Relaxed surfaces of Na2CuAs (Cmcm)

Miller indices refer to the conventional cell with roughly a = 8.8 Å, b = 7.2 Å, c = 5.3 Å. A slab's termination, or an adsorbate's site, needn't be the most stable one. Unless it was free, the lattice is the bulk crystal's, which may come from another functional.

A (100) slab (6 As, 6 Cu and 12 Na atoms), relaxed in r2SCAN:
24
Lattice="5.2515 0 0 0 7.1594 0 0 0 26.6947" pbc="T T F"
Na 1.313 2.357 7.561
Na 3.939 4.802 7.561
Cu 0 0 8.939
Cu 2.626 0 8.939
As 3.939 1.921 8.904
As 1.313 5.238 8.904
Na 1.313 2.564 10.514
Na 3.939 4.595 10.514
Na 3.939 1.037 11.796
Na 1.313 6.123 11.796
As 1.313 1.662 13.347
Cu 0 3.58 13.347
Cu 2.626 3.58 13.347
As 3.939 5.497 13.347
Na 3.939 1.037 14.899
Na 1.313 6.123 14.899
Na 1.313 2.564 16.181
Na 3.939 4.595 16.181
Cu 0 0 17.756
Cu 2.626 0 17.756
As 3.939 1.921 17.79
As 1.313 5.238 17.79
Na 1.313 2.357 19.134
Na 3.939 4.802 19.134

A (110) slab (6 As, 6 Cu and 12 Na atoms), relaxed in r2SCAN:
24
Lattice="5.2515 0 0 0 5.6756 0 0 0 31.1709" pbc="T T F"
Na 3.939 5.365 7.745
As 3.939 2.443 8.556
Na 1.313 3.63 9.127
Cu 2.644 1.195 10.052
Cu 5.234 1.195 10.052
Na 3.939 4.048 11.072
As 1.313 5.612 11.479
Na 1.313 2.716 12.658
Na 3.939 0.759 12.958
As 3.939 3.534 14.106
Na 1.313 5.111 14.573
Cu 0 2.32 15.585
Cu 2.626 2.32 15.585
Na 3.939 5.205 16.598
As 1.313 1.106 17.065
Na 1.313 3.881 18.213
Na 3.939 1.925 18.513
As 3.939 4.704 19.692
Na 1.313 0.592 20.099
Cu 0.018 3.445 21.118
Cu 2.608 3.445 21.118
Na 3.939 1.01 22.044
As 1.313 2.197 22.615
Na 1.313 4.951 23.426
